Relaxed structures from a DFT study of interstitial Mo in GeSi3 (P-4m2)

They can include metastable forms and reference structures, such as a clean host or a free molecule. Learned potentials proposed many of the starting structures, and made any amorphous part.

A periodic cell (Ge12MoSi36, charge +4), relaxed in r2SCAN:
49
Lattice="-3.8855 -7.7711 -5.4926 3.8855 -7.7711 5.4926 -7.7711 3.8855 5.4926" pbc="T T T"
Mo -3.888 -7.789 -2.803
Si -5.842 -5.799 -2.744
Si -1.974 -11.677 -1.421
Si -5.809 -3.881 -1.385
Si -1.985 -3.88 -1.413
Si -5.852 -7.76 -1.312
Si -1.934 -7.751 -1.328
Ge -7.761 -3.874 -0.011
Ge -3.885 -3.874 0.012
Ge -3.884 -7.769 0.119
Si 0.026 -13.519 1.363
Si -3.893 -9.759 1.424
Si -0.016 -9.727 1.441
Si -7.738 -5.781 1.415
Si -3.89 -5.783 1.429
Si -0.019 -5.837 1.43
Si -7.735 -1.953 1.387
Si -0.014 -2.044 1.357
Si -3.886 -1.914 1.378
Si -5.835 -9.717 2.75
Si -1.956 -9.71 2.746
Si -9.685 -5.854 2.723
Si -1.953 -5.836 2.747
Si -5.813 -1.951 2.738
Si -9.666 -1.924 2.726
Si -5.82 -5.83 2.761
Si -1.986 -1.967 2.767
Si -5.808 -11.66 4.097
Si -5.784 -7.785 4.09
Si -1.956 -7.775 4.094
Si 1.888 -7.782 4.076
Si -5.804 -3.882 4.085
Si -1.931 -3.892 4.11
Si -5.799 0.015 4.05
Ge -7.776 -7.69 5.395
Ge -7.773 -0.097 5.396
Ge -3.876 -7.769 5.507
Ge -0.027 -7.76 5.478
Ge -7.707 -3.905 5.499
Ge -3.88 -3.897 5.494
Ge 0.004 -3.89 5.49
Ge -3.954 0.011 5.545
Si -3.877 -5.827 6.893
Si 0.009 -5.84 6.877
Si -3.869 -1.964 6.901
Si -5.815 -5.831 8.217
Si -1.936 -5.812 8.222
Si -5.823 -1.957 8.211
Ge -3.908 -3.904 10.895

A periodic cell (Ge12MoSi36, charge +4, atomic moments summing to 1.3 μB), relaxed in r2SCAN:
49
Lattice="-3.8855 -7.7711 -5.4926 3.8855 -7.7711 5.4926 -7.7711 3.8855 5.4926" pbc="T T T"
Mo -3.902 -7.775 -2.796
Si -5.85 -5.79 -2.752
Si -1.976 -11.674 -1.398
Si -5.81 -3.873 -1.381
Si -1.974 -3.882 -1.397
Si -5.875 -7.764 -1.318
Si -1.891 -7.761 -1.339
Ge -7.761 -3.881 -0.014
Ge -3.882 -3.874 0.008
Ge -3.867 -7.769 0.093
Si 0.015 -13.506 1.352
Si -3.886 -9.752 1.416
Si -7.758 -5.793 1.402
Si -3.889 -5.788 1.418
Si -0.01 -5.83 1.449
Si -0.021 -2.048 1.354
Si -7.745 -1.949 1.377
Si -3.897 -1.915 1.381
Si -0.008 -9.726 1.453
Si -5.831 -9.713 2.738
Si -1.953 -9.71 2.75
Si -9.702 -5.862 2.733
Si -5.832 -5.827 2.746
Si -5.824 -1.954 2.736
Si -9.667 -1.925 2.733
Si -1.954 -5.828 2.753
Si -1.985 -1.977 2.76
Si -5.805 0.008 4.042
Si -5.795 -11.661 4.081
Si -5.789 -7.778 4.075
Si -1.961 -7.77 4.092
Si 1.9 -7.778 4.091
Si -5.801 -3.887 4.08
Si -1.941 -3.898 4.123
Ge -7.76 -7.681 5.399
Ge -7.758 -0.099 5.405
Ge -3.883 -7.762 5.494
Ge -0.027 -7.766 5.473
Ge -7.688 -3.895 5.525
Ge -3.887 -3.893 5.501
Ge 0 -3.896 5.499
Ge -3.953 0.001 5.538
Si -3.883 -5.827 6.895
Si -0.006 -5.846 6.876
Si -3.877 -1.965 6.907
Si -5.81 -5.837 8.233
Si -1.942 -5.823 8.214
Si -5.814 -1.947 8.233
Ge -3.878 -3.908 10.888

A periodic cell (Ge12MoSi36, charge +4, atomic moments summing to 2.6 μB), relaxed in r2SCAN:
49
Lattice="-3.8855 -7.7711 -5.4926 3.8855 -7.7711 5.4926 -7.7711 3.8855 5.4926" pbc="T T T"
Mo -3.895 -7.769 -2.739
Si -5.846 -5.793 -2.747
Si -1.978 -11.67 -1.398
Si -5.805 -3.864 -1.389
Si -1.974 -3.877 -1.408
Si -5.915 -7.76 -1.32
Si -1.849 -7.77 -1.341
Ge -7.754 -3.888 -0.023
Ge -3.878 -3.867 -0.001
Ge -3.863 -7.772 0.068
Si -0.002 -13.52 1.321
Si -0.021 -2.034 1.331
Si -3.884 -9.744 1.422
Si -0.001 -9.722 1.435
Si -7.765 -5.795 1.405
Si -3.888 -5.793 1.411
Si -0.008 -5.839 1.436
Si -7.75 -1.954 1.376
Si -3.9 -1.921 1.394
Si -5.829 -9.718 2.741
Si -1.941 -9.707 2.742
Si -9.709 -5.852 2.734
Si -5.829 -5.829 2.739
Si -1.95 -5.832 2.743
Si -9.681 -1.933 2.73
Si -5.829 -1.943 2.74
Si -1.976 -1.961 2.757
Si -5.79 -11.657 4.081
Si -5.802 -7.77 4.075
Si -1.956 -7.769 4.094
Si 1.91 -7.775 4.09
Si -5.794 -3.888 4.071
Si -1.929 -3.9 4.108
Si -5.826 0.001 4.064
Ge -7.768 -7.689 5.417
Ge -7.781 -0.096 5.43
Ge -3.885 -7.772 5.482
Ge -0.014 -7.763 5.471
Ge -7.67 -3.895 5.534
Ge -3.874 -3.89 5.479
Ge 0 -3.901 5.498
Ge -3.973 -0.004 5.559
Si -3.877 -5.83 6.891
Si -0.01 -5.844 6.9
Si -3.884 -1.974 6.915
Si -5.807 -5.826 8.225
Si -1.947 -5.822 8.232
Si -5.824 -1.949 8.237
Ge -3.876 -3.914 10.908

A periodic cell (Ge12MoSi36, charge +2, atomic moments summing to 1.3 μB), relaxed in r2SCAN:
49
Lattice="-3.8855 -7.7711 -5.4926 3.8855 -7.7711 5.4926 -7.7711 3.8855 5.4926" pbc="T T T"
Si -1.942 -9.712 -2.732
Si -5.874 -5.828 -2.723
Si -1.933 -5.83 -2.673
Si -1.955 -11.665 -1.42
Si -5.823 -7.78 -1.397
Si -1.945 -7.796 -1.388
Si -5.813 -3.864 -1.418
Si -1.951 -3.863 -1.389
Ge -3.889 -11.647 -0.001
Ge -0.026 -11.607 -0.007
Ge -7.761 -7.77 0.006
Ge -3.888 -7.773 0.005
Ge -0.005 -7.768 0.007
Ge -7.742 -3.929 -0.017
Ge -3.891 -3.879 0.008
Ge -0.009 -3.88 0.007
Ge -0.051 -0.047 0.004
Si -3.88 -9.712 1.407
Si 0.008 -9.704 1.422
Si -7.794 -5.838 1.416
Si -3.867 -5.831 1.387
Si -0.01 -5.823 1.394
Si 0.004 -1.955 1.432
Si -3.863 -1.941 1.392
Si -0.034 -13.606 1.463
Si -7.741 -1.923 1.46
Si -5.827 -9.739 2.731
Si -1.943 -9.711 2.739
Si -5.823 -5.767 2.695
Si -1.94 -5.816 2.744
Si 1.93 -5.823 2.732
Si 1.94 -9.717 2.756
Si -5.776 -1.952 2.761
Si -1.946 -1.943 2.757
Si -5.846 -11.746 4.049
Si -5.807 -7.691 4.049
Si -1.91 -7.77 4.052
Si 1.931 -7.761 4.057
Si -5.83 -3.891 4.117
Si -1.94 -3.883 4.088
Si -5.834 -0.013 4.117
Mo -5.823 -9.713 5.479
Ge 0.008 -7.774 5.49
Ge -3.825 -7.726 5.469
Ge -3.872 -3.888 5.496
Si -3.905 -5.821 6.907
Si 0.002 -5.822 6.863
Si -3.9 -1.947 6.901
Si -1.938 -5.903 8.197

A periodic cell (Ge12MoSi36), relaxed in r2SCAN:
49
Lattice="-3.8855 -7.7711 -5.4926 3.8855 -7.7711 5.4926 -7.7711 3.8855 5.4926" pbc="T T T"
Si -1.941 -9.718 -2.735
Si -5.856 -5.833 -2.728
Si -1.932 -5.821 -2.723
Si -1.939 -11.659 -1.41
Si -5.833 -7.782 -1.395
Si -1.945 -7.774 -1.417
Si -5.819 -3.873 -1.421
Si -1.944 -3.872 -1.413
Ge -3.884 -11.65 0
Ge -0.022 -11.603 0.017
Ge -3.879 -7.776 0.001
Ge -0.008 -7.762 0.004
Ge -7.734 -3.934 0.001
Ge -3.878 -3.874 -0.007
Ge -0.007 -3.881 0.005
Ge -0.032 -0.047 0.027
Si -0.051 -13.601 1.424
Si -3.88 -9.713 1.403
Si 0.007 -9.694 1.415
Si -7.79 -5.841 1.411
Si -3.88 -5.825 1.385
Si -0.001 -5.821 1.396
Si 0.007 -1.958 1.423
Si -7.726 -1.937 1.414
Si -3.874 -1.938 1.385
Si -5.811 -9.741 2.739
Si -1.938 -9.712 2.738
Si -5.829 -5.813 2.723
Si -1.942 -5.824 2.744
Si 1.942 -5.825 2.749
Si -1.949 -1.947 2.75
Si 1.936 -9.705 2.755
Si -5.797 -1.948 2.759
Si -5.825 -11.721 4.066
Si -1.926 -7.773 4.06
Si 1.948 -7.765 4.078
Si -5.812 -7.723 4.063
Si -5.835 -3.899 4.098
Si -1.948 -3.888 4.091
Si -5.836 0 4.097
Mo -5.821 -9.71 5.506
Ge 0.007 -7.762 5.488
Ge -3.832 -7.732 5.492
Ge -3.888 -3.885 5.504
Ge -3.896 -0.006 5.508
Si -3.908 -5.823 6.903
Si -0.014 -5.822 6.882
Si -3.889 -1.946 6.903
Si -1.961 -5.855 8.225

A periodic cell (Ge12MoSi36, charge -2, atomic moments summing to 0.9 μB), relaxed in r2SCAN:
49
Lattice="-3.8855 -7.7711 -5.4926 3.8855 -7.7711 5.4926 -7.7711 3.8855 5.4926" pbc="T T T"
Si -1.933 -9.71 -2.731
Si -5.857 -5.835 -2.732
Si -1.933 -11.66 -1.407
Si -5.838 -7.773 -1.396
Si -1.943 -7.751 -1.424
Si -5.827 -3.88 -1.42
Si -1.937 -3.891 -1.432
Ge -3.883 -11.656 0.01
Ge -0.005 -11.627 0.001
Ge -7.772 -7.773 0.038
Ge -3.875 -7.776 0.007
Ge -0.003 -7.769 0.007
Ge -7.746 -3.914 0.009
Ge -3.868 -3.873 -0.017
Ge 0.001 -3.873 0
Ge -0.023 -0.021 0.022
Si -0.071 -13.59 1.449
Si -3.906 -9.714 1.42
Si 0.005 -9.718 1.402
Si -7.776 -5.827 1.419
Si -3.891 -5.814 1.391
Si 0.001 -5.819 1.394
Si -7.705 -1.938 1.424
Si -3.874 -1.943 1.396
Si 0.018 -1.939 1.413
Si -1.941 -9.719 2.737
Si 1.94 -9.716 2.746
Si -5.82 -5.798 2.745
Si -1.944 -5.824 2.742
Si -9.7 -1.938 2.736
Si -5.832 -9.729 2.765
Si 1.944 -5.831 2.751
Si -5.796 -1.938 2.773
Si -1.934 -1.943 2.751
Si -5.831 -11.71 4.027
Si -5.835 -7.719 3.994
Si -1.943 -7.777 4.065
Si 1.95 -7.776 4.078
Si -5.825 -3.882 4.101
Si -1.947 -3.889 4.089
Si -5.816 0.001 4.103
Mo -5.836 -9.708 5.51
Ge -3.857 -7.758 5.483
Ge 0.003 -7.776 5.496
Ge -3.885 -3.898 5.513
Si -3.901 -5.848 6.892
Si -0.028 -5.835 6.889
Si -3.882 -1.954 6.913
Si -1.965 -5.852 8.24

A periodic cell (Ge12MoSi36, charge -4), relaxed in r2SCAN:
49
Lattice="-3.8855 -7.7711 -5.4926 3.8855 -7.7711 5.4926 -7.7711 3.8855 5.4926" pbc="T T T"
Si -1.932 -9.707 -2.728
Si -5.86 -5.839 -2.726
Si -1.931 -3.908 -1.462
Si -1.943 -11.667 -1.411
Si -5.841 -7.763 -1.404
Si -1.944 -7.732 -1.443
Si -5.829 -3.885 -1.421
Ge -3.889 -11.665 0.028
Ge -3.874 -7.765 0.011
Ge 0.002 -7.775 0.003
Ge -7.747 -3.903 0.018
Ge -3.853 -3.871 -0.025
Ge -0.037 0.014 0.022
Ge -7.751 -7.771 0.065
Si -3.926 -9.709 1.432
Si -0.002 -9.737 1.391
Si -7.765 -5.821 1.438
Si -3.898 -5.797 1.397
Si -0.003 -5.818 1.388
Si -7.653 -1.941 1.414
Si -3.871 -1.945 1.404
Si 0.022 -1.921 1.403
Si -0.101 -13.573 1.457
Si -1.944 -9.728 2.739
Si -1.946 -5.816 2.74
Si 1.94 -5.836 2.745
Si -9.689 -1.942 2.691
Si -5.852 -9.722 2.783
Si -5.804 -5.789 2.765
Si -5.781 -1.936 2.797
Si -1.921 -1.94 2.753
Si -5.874 -7.72 3.944
Si -5.851 -11.692 4.006
Si -1.953 -7.782 4.063
Si 1.943 -7.781 4.066
Si -5.809 -3.876 4.106
Si -1.945 -3.886 4.084
Si -5.79 -0.003 4.116
Mo -5.842 -9.701 5.525
Ge -7.781 -7.761 5.475
Ge -3.867 -7.783 5.478
Ge -0.001 -7.785 5.507
Ge -3.875 -3.916 5.527
Ge -7.763 0.018 5.484
Si -3.891 -5.87 6.894
Si -0.038 -5.85 6.901
Si -3.882 -1.963 6.928
Si -5.829 -5.841 8.225
Si -1.963 -5.848 8.266

A periodic cell (Ge12MoSi36, charge -3, atomic moments summing to 0.5 μB), relaxed in r2SCAN:
49
Lattice="-3.8855 -7.7711 -5.4926 3.8855 -7.7711 5.4926 -7.7711 3.8855 5.4926" pbc="T T T"
Si -1.93 -9.715 -2.725
Si -5.852 -5.831 -2.732
Si -1.932 -11.667 -1.403
Si -5.838 -7.766 -1.409
Si -1.941 -7.755 -1.424
Si -5.833 -3.877 -1.419
Si -1.935 -3.89 -1.448
Ge -3.883 -11.657 0.018
Ge -3.878 -7.769 0.008
Ge 0.003 -7.777 0.011
Ge -7.757 -3.913 0.015
Ge -3.86 -3.871 -0.023
Ge -0.026 -0.007 0.025
Ge -7.757 -7.776 0.051
Si -3.913 -9.708 1.428
Si 0.007 -9.728 1.399
Si -7.777 -5.828 1.426
Si -3.892 -5.803 1.396
Si -0.002 -5.821 1.391
Si -7.699 -1.951 1.425
Si -3.878 -1.944 1.401
Si 0.024 -1.932 1.409
Si -0.072 -13.582 1.473
Si -1.938 -9.723 2.739
Si -5.813 -5.794 2.739
Si -1.945 -5.821 2.744
Si 1.94 -5.836 2.749
Si -9.696 -1.945 2.737
Si -1.927 -1.938 2.744
Si -5.848 -9.728 2.762
Si -5.797 -1.939 2.778
Si -5.85 -11.704 4.016
Si -5.848 -7.719 3.954
Si -1.944 -7.779 4.068
Si 1.948 -7.777 4.075
Si -5.824 -3.882 4.1
Si -1.945 -3.883 4.086
Si -5.803 0 4.11
Mo -5.846 -9.701 5.517
Ge -3.87 -7.767 5.476
Ge 0.007 -7.778 5.508
Ge -7.759 -7.746 5.481
Ge -3.883 -3.903 5.514
Ge -7.766 0.016 5.489
Si -3.897 -5.856 6.888
Si -0.027 -5.838 6.896
Si -3.894 -1.958 6.92
Si -1.961 -5.852 8.246
Si -5.825 -5.829 8.231

A periodic cell (Ge12MoSi36, charge -1, atomic moments summing to 0.5 μB), relaxed in r2SCAN:
49
Lattice="-3.8855 -7.7711 -5.4926 3.8855 -7.7711 5.4926 -7.7711 3.8855 5.4926" pbc="T T T"
Si -1.937 -9.705 -2.734
Si -5.859 -5.84 -2.737
Si -1.933 -11.657 -1.414
Si -5.836 -7.777 -1.39
Si -1.947 -7.752 -1.42
Si -5.82 -3.88 -1.426
Si -1.947 -3.895 -1.42
Ge -3.88 -11.655 0.002
Ge -0.017 -11.62 0.016
Ge -7.781 -7.773 0.026
Ge -3.879 -7.779 0.006
Ge -0.007 -7.765 0.003
Ge -7.734 -3.924 -0.004
Ge -3.878 -3.871 -0.006
Ge -0.008 -3.88 0.002
Ge -0.028 -0.041 0.017
Si -0.074 -13.609 1.415
Si -3.896 -9.717 1.41
Si 0.006 -9.706 1.407
Si -7.782 -5.83 1.413
Si -3.894 -5.825 1.39
Si -0.001 -5.821 1.395
Si -7.713 -1.941 1.413
Si -3.873 -1.935 1.39
Si 0.01 -1.95 1.42
Si -1.941 -9.714 2.734
Si -5.833 -5.804 2.747
Si -1.946 -5.821 2.742
Si -9.709 -1.938 2.734
Si -5.809 -9.727 2.77
Si 1.93 -9.716 2.757
Si -5.797 -1.941 2.767
Si -1.943 -1.946 2.753
Si -5.825 -11.718 4.048
Si -5.797 -7.712 4.047
Si -1.931 -7.773 4.058
Si 1.951 -7.769 4.073
Si -5.829 -3.881 4.101
Si -1.948 -3.889 4.092
Si -5.83 -0.003 4.099
Mo -5.824 -9.707 5.505
Ge 0.008 -7.766 5.487
Ge -3.831 -7.741 5.494
Ge -3.886 -3.893 5.514
Si -3.906 -5.836 6.909
Si -0.028 -5.827 6.884
Si -3.869 -1.949 6.91
Si -1.966 -5.855 8.241
Si -5.823 -1.941 8.237

A periodic cell (Ge12MoSi36, charge +1, atomic moments summing to 0.6 μB), relaxed in r2SCAN:
49
Lattice="-3.8855 -7.7711 -5.4926 3.8855 -7.7711 5.4926 -7.7711 3.8855 5.4926" pbc="T T T"
Si -1.941 -9.721 -2.731
Si -5.853 -5.822 -2.732
Si -1.929 -5.831 -2.693
Si -1.953 -11.663 -1.406
Si -5.825 -7.778 -1.402
Si -1.944 -7.791 -1.4
Si -5.815 -3.866 -1.41
Si -1.941 -3.866 -1.405
Ge -3.895 -11.643 0.006
Ge -0.021 -11.592 0
Ge -3.886 -7.775 0.003
Ge -0.005 -7.768 0.005
Ge -7.749 -3.94 -0.008
Ge -3.877 -3.871 -0.002
Ge -0.002 -3.882 0.003
Ge -0.04 -0.066 0.008
Si -0.03 -13.609 1.429
Si -3.89 -9.707 1.421
Si 0.005 -9.697 1.423
Si -7.798 -5.847 1.408
Si -3.87 -5.824 1.378
Si -0.004 -5.823 1.392
Si 0.005 -1.964 1.43
Si -7.742 -1.921 1.428
Si -3.871 -1.94 1.394
Si -1.943 -9.709 2.747
Si -5.826 -5.794 2.689
Si -1.941 -5.819 2.741
Si 1.932 -5.824 2.745
Si -5.826 -9.739 2.77
Si 1.939 -9.709 2.752
Si -5.799 -1.952 2.756
Si -1.947 -1.946 2.755
Si -5.841 -11.765 4.077
Si -1.917 -7.766 4.06
Si 1.937 -7.766 4.068
Si -5.81 -7.673 4.082
Si -5.833 -3.902 4.102
Si -1.947 -3.886 4.091
Si -5.832 -0.003 4.099
Mo -5.825 -9.714 5.481
Ge 0.009 -7.773 5.487
Ge -3.829 -7.718 5.48
Ge -3.883 -3.881 5.5
Ge -3.881 -0.009 5.5
Si -3.907 -5.815 6.899
Si 0.005 -5.824 6.865
Si -3.892 -1.946 6.913
Si -1.94 -5.877 8.189

A periodic cell (Ge12MoSi36, charge +1, atomic moments summing to 1.9 μB), relaxed in r2SCAN:
49
Lattice="-3.8855 -7.7711 -5.4926 3.8855 -7.7711 5.4926 -7.7711 3.8855 5.4926" pbc="T T T"
Si -1.942 -9.703 -2.723
Si -5.875 -5.829 -2.732
Si -1.937 -5.832 -2.683
Si -1.948 -11.666 -1.421
Si -5.829 -7.774 -1.393
Si -1.944 -7.779 -1.38
Si -5.821 -3.868 -1.42
Si -1.944 -3.878 -1.384
Ge -3.885 -11.65 0.002
Ge -0.018 -11.624 -0.006
Ge -7.766 -7.77 0.016
Ge -3.891 -7.772 0.01
Ge 0.001 -7.769 0.012
Ge -7.753 -3.919 -0.017
Ge -3.893 -3.876 0.006
Ge -0.002 -3.878 0.014
Ge -0.042 -0.047 0
Si -3.896 -9.712 1.406
Si 0.009 -9.714 1.416
Si -7.794 -5.83 1.417
Si -3.878 -5.824 1.389
Si -0.002 -5.825 1.399
Si 0.004 -1.95 1.437
Si -3.864 -1.94 1.394
Si -0.039 -13.618 1.466
Si -7.738 -1.923 1.469
Si -1.948 -9.714 2.731
Si -1.942 -5.815 2.741
Si -5.829 -5.748 2.71
Si -5.822 -9.717 2.76
Si 1.939 -9.729 2.757
Si -5.778 -1.941 2.77
Si -1.945 -1.943 2.764
Si -5.85 -11.751 4.019
Si -1.92 -7.771 4.047
Si -5.805 -7.671 4.014
Si 1.938 -7.77 4.055
Si -5.825 -3.872 4.116
Si -1.941 -3.888 4.091
Si -5.83 -0.01 4.114
Mo -5.824 -9.712 5.457
Ge 0.006 -7.781 5.484
Ge -3.835 -7.74 5.466
Ge -3.874 -3.896 5.504
Si -3.903 -5.837 6.905
Si -0.005 -5.831 6.859
Si -3.875 -1.954 6.905
Si -1.94 -5.902 8.201
Si -5.828 -1.942 8.224

A periodic cell (Ge12MoSi36, charge +3, atomic moments summing to 0.7 μB), relaxed in r2SCAN:
49
Lattice="-3.8855 -7.7711 -5.4926 3.8855 -7.7711 5.4926 -7.7711 3.8855 5.4926" pbc="T T T"
Si -1.941 -9.714 -2.737
Si -5.862 -5.825 -2.741
Si -1.934 -5.833 -2.659
Si -1.958 -11.664 -1.421
Si -5.82 -7.778 -1.399
Si -1.943 -7.805 -1.382
Si -5.806 -3.865 -1.414
Si -1.953 -3.86 -1.381
Ge -0.027 -11.594 -0.016
Ge -7.754 -7.772 -0.004
Ge -3.892 -7.775 -0.003
Ge -0.007 -7.772 0.006
Ge -7.737 -3.949 -0.027
Ge -3.892 -3.88 0.008
Ge -0.01 -3.881 0.002
Ge -0.052 -0.06 -0.006
Si -3.892 -9.712 1.426
Si 0.002 -9.707 1.436
Si -7.792 -5.846 1.421
Si -3.855 -5.837 1.392
Si -0.01 -5.824 1.397
Si 0 -1.957 1.44
Si -3.871 -1.942 1.403
Si -0.007 -13.602 1.465
Si -7.766 -1.924 1.462
Si -5.835 -9.731 2.744
Si -1.949 -9.708 2.744
Si -5.814 -5.753 2.676
Si -1.935 -5.814 2.745
Si 1.923 -5.822 2.729
Si -5.79 -1.95 2.749
Si 1.938 -9.717 2.757
Si -1.951 -1.944 2.755
Si -5.839 -11.774 4.071
Si -1.909 -7.769 4.058
Si 1.929 -7.757 4.055
Si -5.803 -7.662 4.075
Si -5.833 -3.887 4.129
Si -1.942 -3.879 4.092
Si -5.836 -0.007 4.122
Mo -5.827 -9.72 5.441
Ge 0.009 -7.781 5.483
Ge -3.823 -7.718 5.467
Ge -3.87 -3.885 5.492
Ge -0.006 -3.872 5.484
Si -3.911 -5.815 6.91
Si 0.016 -5.82 6.856
Si -3.901 -1.946 6.915
Si -1.929 -5.91 8.167

A periodic cell (Ge12MoSi36, charge +3, atomic moments summing to 2 μB), relaxed in r2SCAN:
49
Lattice="-3.8855 -7.7711 -5.4926 3.8855 -7.7711 5.4926 -7.7711 3.8855 5.4926" pbc="T T T"
Si -1.945 -9.714 -2.739
Si -5.892 -5.835 -2.695
Si -1.929 -5.826 -2.71
Si -1.963 -11.666 -1.426
Si -5.823 -7.792 -1.389
Si -1.947 -7.788 -1.405
Si -5.807 -3.857 -1.418
Si -1.949 -3.864 -1.404
Ge -0.043 -11.605 -0.004
Ge -7.758 -7.775 0.01
Ge -3.886 -7.76 -0.002
Ge -0.011 -7.755 -0.004
Ge -7.732 -3.93 -0.002
Ge -3.887 -3.89 0.003
Ge -0.013 -3.888 0.001
Ge -0.065 -0.044 0.017
Si -3.863 -9.709 1.388
Si 0.012 -9.686 1.413
Si -7.792 -5.849 1.422
Si -3.861 -5.83 1.391
Si -0.017 -5.823 1.398
Si 0 -1.964 1.43
Si -3.86 -1.948 1.39
Si -0.072 -13.593 1.459
Si -7.692 -1.937 1.452
Si -5.815 -9.74 2.694
Si -1.938 -9.712 2.728
Si -5.817 -5.764 2.697
Si -1.942 -5.818 2.748
Si 1.922 -5.823 2.732
Si 1.938 -9.707 2.755
Si -5.748 -1.953 2.788
Si -1.944 -1.948 2.757
Si -5.844 -11.732 4.042
Si -5.809 -7.706 4.039
Si -1.912 -7.778 4.053
Si 1.912 -7.75 4.068
Si -5.827 -3.895 4.132
Si -1.938 -3.885 4.089
Si -5.831 -0.007 4.13
Mo -5.837 -9.712 5.478
Ge -0.007 -7.776 5.502
Ge -3.818 -7.735 5.493
Ge -3.861 -3.888 5.5
Ge -0.004 -3.879 5.487
Si -3.906 -5.815 6.917
Si 0.003 -5.819 6.869
Si -3.91 -1.945 6.904
Si -1.939 -5.905 8.203

A periodic cell (Ge12MoSi36, charge +1, atomic moments summing to 0.6 μB), relaxed in r2SCAN:
49
Lattice="-3.8855 -7.7711 -5.4926 3.8855 -7.7711 5.4926 -7.7711 3.8855 5.4926" pbc="T T T"
Mo -3.877 -7.773 -2.771
Si -5.813 -5.793 -2.757
Si -1.968 -11.661 -1.43
Si -1.911 -7.747 -1.368
Si -5.803 -3.882 -1.4
Si -1.966 -3.887 -1.431
Si -5.844 -7.782 -1.346
Ge -3.862 -11.666 0.008
Ge -7.751 -3.882 -0.016
Ge -3.873 -3.874 -0.003
Ge -3.855 -7.77 0.09
Si 0.013 -13.506 1.343
Si -0.009 -2.049 1.347
Si -3.871 -9.744 1.408
Si 0.004 -9.728 1.398
Si -7.767 -5.801 1.394
Si -3.875 -5.791 1.404
Si 0.001 -5.829 1.398
Si -7.748 -1.943 1.366
Si -3.869 -1.933 1.379
Si -5.82 -9.716 2.732
Si -1.93 -9.715 2.743
Si -9.717 -5.854 2.72
Si -5.818 -5.811 2.732
Si -1.932 -5.82 2.745
Si -1.944 -1.983 2.747
Si -9.684 -1.919 2.708
Si -5.81 -1.946 2.72
Si -5.795 -7.765 4.048
Si -5.811 0.001 4.038
Si -5.803 -11.654 4.076
Si -1.934 -7.768 4.071
Si 1.924 -7.778 4.068
Si -5.8 -3.879 4.067
Si -1.912 -3.894 4.102
Ge -7.763 -7.719 5.4
Ge -7.766 -0.061 5.407
Ge -3.872 -7.767 5.476
Ge 0 -7.766 5.483
Ge -7.727 -3.891 5.488
Ge -3.871 -3.887 5.479
Ge -3.914 0.011 5.507
Si -3.875 -5.828 6.875
Si 0.016 -5.837 6.887
Si -3.875 -1.955 6.881
Si -5.816 -5.834 8.218
Si -1.937 -5.822 8.221
Si -5.82 -1.945 8.224
Ge -3.88 -3.91 10.928

A periodic cell (Ge12MoSi36), relaxed in r2SCAN:
49
Lattice="-3.8855 -7.7711 -5.4926 3.8855 -7.7711 5.4926 -7.7711 3.8855 5.4926" pbc="T T T"
Si -1.939 -9.703 -2.731
Si -5.826 -5.798 -2.719
Si -1.952 -5.805 -2.726
Si -1.973 -11.647 -1.399
Si -1.966 -7.753 -1.404
Si -5.829 -7.746 -1.393
Si -5.803 -3.863 -1.375
Si -1.968 -3.859 -1.401
Ge -0.022 -11.681 -0.02
Ge -3.886 -11.622 0.028
Ge -7.77 -7.751 0.017
Ge -3.886 -7.751 0.019
Ge -11.617 -3.875 0.036
Ge -7.758 -3.866 0.017
Ge -3.871 -3.877 0.031
Si 0.006 -5.77 1.343
Si -0.006 -13.58 1.425
Si -0.007 -9.752 1.35
Si -3.873 -9.685 1.419
Si -7.767 -5.81 1.415
Si -3.865 -5.818 1.418
Si -7.772 -1.932 1.424
Si -3.877 -1.941 1.421
Si 0 -1.945 1.424
Si -5.823 -9.691 2.757
Si -1.945 -9.711 2.785
Si 1.942 -9.706 2.753
Mo 0.007 -7.747 2.767
Si -5.817 -5.804 2.753
Si -1.935 -5.785 2.775
Si -5.819 -1.923 2.759
Si -1.938 -1.922 2.771
Si -5.806 -11.629 4.098
Si -5.839 -7.747 4.081
Si 1.984 -7.743 4.145
Si -5.797 -3.864 4.088
Si -1.924 -3.862 4.112
Si -5.814 0.027 4.083
Si -1.985 -7.754 4.163
Ge -7.758 -3.904 5.428
Ge -3.923 -7.746 5.536
Ge -3.867 -3.864 5.501
Ge -7.775 0.045 5.461
Ge 0.022 -7.742 5.583
Si -3.89 -5.787 6.909
Si 0.001 -5.776 6.92
Si -3.879 -1.929 6.893
Si -5.811 -1.914 8.243
Si -1.939 -5.789 8.251

A periodic cell (Ge12MoSi36, charge -1, atomic moments summing to 0.5 μB), relaxed in r2SCAN:
49
Lattice="-3.8855 -7.7711 -5.4926 3.8855 -7.7711 5.4926 -7.7711 3.8855 5.4926" pbc="T T T"
Si -1.946 -9.684 -2.695
Si -5.822 -5.812 -2.697
Si -1.955 -5.801 -2.727
Si -1.961 -11.637 -1.382
Si -5.797 -7.736 -1.367
Si -1.953 -7.729 -1.392
Si -5.898 -3.859 -1.328
Si -1.887 -3.853 -1.341
Ge -3.884 -11.63 0.039
Ge -7.755 -7.751 0.029
Ge -3.86 -7.753 0.037
Ge -7.802 -3.877 0.067
Ge 0.036 -3.858 0.061
Ge -3.871 -3.844 0.086
Si 0.012 -9.635 1.344
Si -0.005 -13.645 1.363
Si -3.848 -9.693 1.435
Si -3.872 -5.811 1.424
Si 0.002 -5.818 1.437
Si -7.782 -1.91 1.435
Si -3.885 -1.885 1.429
Si 0.007 -1.908 1.448
Si -7.775 -5.822 1.451
Mo 0.007 -11.62 2.774
Si -5.808 -9.695 2.766
Si -1.912 -9.689 2.79
Si -5.811 -5.81 2.775
Si -1.934 -5.805 2.784
Si 1.947 -5.812 2.776
Si -5.819 -1.899 2.766
Si -1.94 -1.903 2.782
Si -5.836 -11.635 4.102
Si -5.796 -7.754 4.107
Si -1.924 -7.757 4.113
Si 1.912 -7.765 4.093
Si -5.811 -3.852 4.093
Si -1.937 -3.854 4.11
Si -5.811 0.03 4.113
Ge -7.753 -7.781 5.452
Ge -3.859 -7.756 5.518
Ge 3.856 -7.787 5.481
Ge 0.001 -7.725 5.527
Ge -3.879 -3.868 5.523
Ge -7.765 -3.834 5.475
Si -3.88 -5.818 6.912
Si 0.019 -5.792 6.931
Si -3.877 -1.924 6.922
Si -5.815 -5.801 8.254
Si -1.932 -5.804 8.269
